Relaxed structures: P42/mnm MoO2(101) on Fm-3m Pt(111)

1 cell of MoO2(101) on 4 of Pt(111), with [010] along [1-21]; the film is strained by −0.8% and −1.9% in the plane and +1.5% along its normal. The learned potential PET-MAD placed the film on the substrate, for up to three pairs of terminations. DFT then relaxed up to 6 Å on each side of the interface, with the rest of the substrate held and the rest of the film rigid, and the same atoms of each slab alone.

The interface (10 Mo, 20 O and 24 Pt atoms), relaxed in r2SCAN+rVV10:
54
Lattice="0 4.8199 0 -5.5655 0 0 0 0 38.4" pbc="T T F"
Pt -4.172 0.808 7.128
Pt -1.389 0.808 7.128
Pt -5.564 3.218 7.128
Pt -2.781 3.218 7.128
Pt -5.565 1.607 9.419
Pt -2.782 1.607 9.419
Pt -4.173 4.017 9.419
Pt -1.391 4.017 9.419
Pt -2.783 0 11.671
Pt 0 0 11.671
Pt -4.174 2.41 11.671
Pt -1.391 2.41 11.671
Pt -4.181 0.801 13.917
Pt -1.399 0.803 13.897
Pt -5.559 3.211 13.94
Pt -2.777 3.205 13.92
Pt -2.811 1.603 16.195
Pt -0.03 1.604 16.191
Pt -4.179 4.008 16.178
Pt -1.4 3.999 16.173
Pt -0.1 0.031 18.435
Pt -2.901 4.751 18.439
Pt -4.279 2.384 18.58
Pt -1.487 2.396 18.57
O -2.343 0.189 20.572
O -5.121 4.577 20.57
Mo -0.821 1.237 20.824
Mo -3.607 3.533 20.841
O -4.67 2.095 21.702
O -1.883 2.664 21.698
O -0.789 0.283 22.783
O -3.572 4.473 22.786
Mo -4.643 1.128 23.504
Mo -1.858 3.63 23.502
O -3.078 2.197 24.087
O -0.297 2.558 24.09
O -5.091 0.13 25.163
O -2.308 4.624 25.162
Mo -3.524 1.174 25.737
Mo -0.741 3.584 25.738
O -1.874 2.131 26.51
O -4.657 2.621 26.517
O -3.487 0.202 27.512
O -0.704 4.554 27.514
Mo -1.841 1.107 28.307
Mo -4.623 3.645 28.308
O -0.298 2.245 28.887
O -3.081 2.509 28.883
O -2.205 0.078 30.011
O -4.987 4.676 30.017
Mo -0.702 1.323 30.502
Mo -3.486 3.427 30.5
O -4.713 2.275 31.271
O -1.93 2.482 31.27

The strained slab of P42/mnm MoO2(101) alone (10 Mo and 20 O atoms), relaxed in r2SCAN+rVV10:
30
Lattice="0 4.8199 0 -5.5655 0 0 0 0 24" pbc="T T F"
O -2.297 0.033 6.611
O -5.08 4.705 6.612
Mo -0.879 1.085 7.163
Mo -3.661 3.652 7.163
O -4.612 2.15 7.861
O -1.829 2.588 7.86
O -0.74 0.194 8.898
O -3.522 4.544 8.898
Mo -4.66 1.158 9.687
Mo -1.877 3.58 9.688
O -3.095 2.21 10.267
O -0.312 2.528 10.268
O -5.101 0.11 11.313
O -2.318 4.627 11.313
Mo -3.544 1.164 11.906
Mo -0.761 3.574 11.907
O -1.893 2.121 12.679
O -4.677 2.612 12.686
O -3.506 0.192 13.681
O -0.724 4.544 13.683
Mo -1.861 1.097 14.476
Mo -4.643 3.636 14.477
O -0.318 2.235 15.055
O -3.1 2.5 15.051
O -2.225 0.069 16.18
O -5.007 4.666 16.186
Mo -0.722 1.313 16.671
Mo -3.506 3.417 16.669
O -4.733 2.265 17.44
O -1.949 2.472 17.439
